Relaxed structures: P-6m2 WC(10-10) on P-3m1 Ge2Sb2Te5(0001)

9 cells of WC(10-10) on 5 of Ge2Sb2Te5(0001), with [1-213] along [11-20]; the film is strained by +5.0% and +0.3% in the plane and −1.6% along its normal. The learned potential PET-MAD placed the film on the substrate, for up to three pairs of terminations. DFT then relaxed up to 6 Å on each side of the interface, with the rest of the substrate held and the rest of the film rigid, and the same atoms of each slab alone.

The interface (45 C, 20 Ge, 20 Sb, 50 Te and 45 W atoms), relaxed in r2SCAN+rVV10:
180
Lattice="4.2433 0 0 -2.1216 18.3739 0 0 0 57.6" pbc="T T F"
Te 2.125 1.227 6.577
Te 0.003 4.902 6.577
Te 2.125 8.577 6.577
Te 0.003 12.251 6.577
Te 2.125 15.926 6.577
Sb 0.006 0.004 8.283
Sb 2.127 3.679 8.283
Sb 0.006 7.353 8.283
Sb 2.127 11.028 8.283
Sb 0.006 14.703 8.283
Te 0.002 2.452 10.298
Te 2.124 6.127 10.298
Te 0.002 9.802 10.298
Te 2.124 13.476 10.298
Te 0.002 17.151 10.298
Ge 2.122 1.225 11.958
Ge 0 4.9 11.958
Ge 2.122 8.575 11.958
Ge 0 12.249 11.958
Ge 2.122 15.924 11.958
Te 0 0 13.677
Te 2.122 3.675 13.677
Te 0 7.349 13.677
Te 2.122 11.024 13.677
Te 0 14.699 13.677
Ge 0 2.45 15.396
Ge 2.122 6.125 15.396
Ge 0 9.799 15.396
Ge 2.122 13.474 15.396
Ge 0 17.149 15.396
Te 2.122 1.225 17.055
Te 0 4.9 17.055
Te 2.122 8.575 17.055
Te 0 12.249 17.055
Te 2.122 15.924 17.055
Sb 0 0 19.084
Sb 2.122 3.675 19.084
Sb 0 7.349 19.084
Sb 2.122 11.024 19.084
Sb 0 14.699 19.084
Te 0 2.45 20.787
Te 2.122 6.125 20.787
Te 0 9.799 20.787
Te 2.122 13.474 20.787
Te 0 17.149 20.787
Te 2.122 1.225 23.897
Te 0 4.9 23.897
Te 2.122 8.575 23.897
Te 0 12.249 23.897
Te 2.122 15.924 23.897
Sb 0 0 25.6
Sb 2.122 3.675 25.6
Sb 0 7.349 25.6
Sb 2.122 11.024 25.6
Sb 0 14.699 25.6
Te 0 2.45 27.629
Te 2.122 6.125 27.629
Te 0 9.799 27.629
Te 2.122 13.474 27.629
Te 0 17.149 27.629
Ge 2.122 1.225 29.288
Ge 0 4.9 29.288
Ge 2.122 8.575 29.288
Ge 0 12.249 29.288
Ge 2.122 15.924 29.288
Te 0 0 31.007
Te 2.122 3.675 31.007
Te 0 7.349 31.007
Te 2.122 11.024 31.007
Te 0 14.699 31.007
Ge 0 2.45 32.726
Ge 2.122 6.125 32.726
Ge 0 9.799 32.726
Ge 2.122 13.474 32.726
Ge 0 17.149 32.726
Te 2.125 1.213 34.322
Te -0.004 4.869 34.388
Te 2.127 8.564 34.424
Te 0.001 12.244 34.377
Te 2.12 15.91 34.467
Sb 0.015 0.046 36.353
Sb 0.013 7.277 36.441
Sb 2.132 10.92 36.398
Sb 2.136 3.676 36.532
Sb 0.014 14.723 36.502
Te 0.006 9.713 38.105
Te 0.015 17.232 38.068
Te 2.134 6.082 38.325
Te 2.123 13.413 38.295
Te 0.005 2.509 38.375
C -0.023 3.292 40.496
C 2.098 5.306 40.52
C 2.1 13.487 40.494
C 2.111 1.273 40.59
C -0.029 7.331 40.611
C 2.103 9.412 40.592
C -0.012 11.479 40.593
C -0.032 15.493 40.626
C 2.101 17.556 40.604
W -0.024 1.209 41.207
W 2.1 3.264 41.201
W -0.018 5.344 41.207
W 2.102 7.389 41.212
W -0.022 9.4 41.175
W 2.1 11.417 41.209
W -0.019 13.485 41.204
W 2.104 15.554 41.215
W -0.024 17.57 41.174
C 3.161 0.214 42.877
C 1.033 2.256 42.878
C 3.163 4.297 42.87
C 1.047 6.34 42.886
C 3.16 8.38 42.882
C 1.037 10.42 42.881
C -1.09 12.464 42.881
C 1.053 14.506 42.884
C -1.079 16.55 42.89
W 1.04 0.213 43.699
W 3.159 2.257 43.695
W 1.042 4.297 43.693
W 3.167 6.339 43.699
W 1.042 8.381 43.701
W -1.084 10.421 43.698
W 1.04 12.464 43.696
W -1.079 14.505 43.698
W 1.045 16.549 43.701
C 2.103 1.234 45.364
C -0.019 3.276 45.364
C 2.103 5.317 45.364
C -0.019 7.359 45.364
C 2.103 9.4 45.364
C -0.019 11.442 45.364
C 2.103 13.483 45.364
C -0.019 15.525 45.364
C 2.103 17.566 45.364
W -0.021 1.236 46.185
W 2.101 3.278 46.185
W -0.021 5.319 46.185
W 2.101 7.361 46.185
W -0.021 9.402 46.185
W 2.101 11.444 46.185
W -0.021 13.485 46.185
W 2.101 15.527 46.185
W -0.021 17.568 46.185
C 3.157 0.214 47.835
C 1.036 2.255 47.835
C 3.157 4.297 47.835
C 1.036 6.338 47.835
C 3.157 8.38 47.835
C 1.036 10.422 47.835
C -1.086 12.463 47.835
C 1.036 14.505 47.835
C -1.086 16.546 47.835
W 1.039 0.216 48.678
W 3.16 2.257 48.678
W 1.039 4.299 48.678
W 3.16 6.34 48.678
W 1.039 8.382 48.678
W -1.083 10.424 48.678
W 1.039 12.465 48.678
W -1.083 14.507 48.678
W 1.039 16.548 48.678
C 2.098 1.237 50.377
C -0.024 3.278 50.377
C 2.098 5.32 50.377
C -0.024 7.362 50.377
C 2.098 9.403 50.377
C -0.024 11.445 50.377
C 2.098 13.486 50.377
C -0.024 15.528 50.377
C 2.098 17.569 50.377
W -0.022 1.237 51.051
W 2.099 3.279 51.051
W -0.022 5.32 51.051
W 2.099 7.362 51.051
W -0.022 9.403 51.051
W 2.099 11.445 51.051
W -0.022 13.487 51.051
W 2.099 15.528 51.051
W -0.022 17.57 51.051

The strained slab of P-6m2 WC(10-10) alone (45 C and 45 W atoms), relaxed in r2SCAN+rVV10:
90
Lattice="4.2433 0 0 -2.1216 18.3739 0 0 0 24" pbc="T T F"
C 2.108 1.179 6.787
C -0.014 3.221 6.787
C 2.108 5.262 6.787
C -0.014 7.304 6.787
C 2.108 9.345 6.787
C -0.013 11.387 6.787
C 2.108 13.428 6.787
C -0.013 15.47 6.787
C 2.108 17.512 6.787
W -0.014 1.179 7.355
W 2.108 3.221 7.355
W -0.014 5.262 7.355
W 2.108 7.304 7.355
W -0.014 9.345 7.355
W 2.108 11.387 7.355
W -0.014 13.428 7.355
W 2.108 15.47 7.355
W -0.014 17.512 7.355
C 3.169 0.158 9.051
C 1.047 2.2 9.051
C 3.169 4.241 9.051
C 1.047 6.283 9.051
C 3.169 8.324 9.051
C 1.047 10.366 9.051
C -1.074 12.407 9.051
C 1.047 14.449 9.051
C -1.074 16.49 9.051
W 1.047 0.158 9.862
W 3.169 2.2 9.862
W 1.047 4.241 9.862
W 3.169 6.283 9.862
W 1.047 8.324 9.862
W -1.074 10.366 9.862
W 1.047 12.407 9.862
W -1.074 14.449 9.862
W 1.047 16.49 9.862
C 2.109 1.178 11.528
C -0.013 3.219 11.528
C 2.109 5.261 11.528
C -0.013 7.302 11.528
C 2.109 9.344 11.528
C -0.013 11.386 11.528
C 2.109 13.427 11.528
C -0.013 15.469 11.528
C 2.109 17.51 11.528
W -0.015 1.18 12.349
W 2.107 3.221 12.349
W -0.015 5.263 12.349
W 2.107 7.304 12.349
W -0.014 9.346 12.349
W 2.107 11.387 12.349
W -0.015 13.429 12.349
W 2.107 15.471 12.349
W -0.015 17.512 12.349
C 3.163 0.158 13.999
C 1.042 2.199 13.999
C 3.163 4.241 13.999
C 1.042 6.282 13.999
C 3.163 8.324 13.999
C 1.042 10.365 13.999
C -1.08 12.407 13.999
C 1.042 14.448 13.999
C -1.08 16.49 13.999
W 1.045 0.16 14.842
W 3.167 2.201 14.842
W 1.045 4.243 14.842
W 3.167 6.284 14.842
W 1.045 8.326 14.842
W -1.077 10.367 14.842
W 1.045 12.409 14.842
W -1.077 14.45 14.842
W 1.045 16.492 14.842
C 2.104 1.181 16.541
C -0.018 3.222 16.541
C 2.104 5.264 16.541
C -0.018 7.305 16.541
C 2.104 9.347 16.541
C -0.018 11.388 16.541
C 2.104 13.43 16.541
C -0.018 15.471 16.541
C 2.104 17.513 16.541
W -0.016 1.181 17.216
W 2.105 3.223 17.216
W -0.016 5.264 17.216
W 2.105 7.306 17.216
W -0.016 9.347 17.216
W 2.105 11.389 17.216
W -0.016 13.43 17.216
W 2.105 15.472 17.216
W -0.016 17.514 17.216
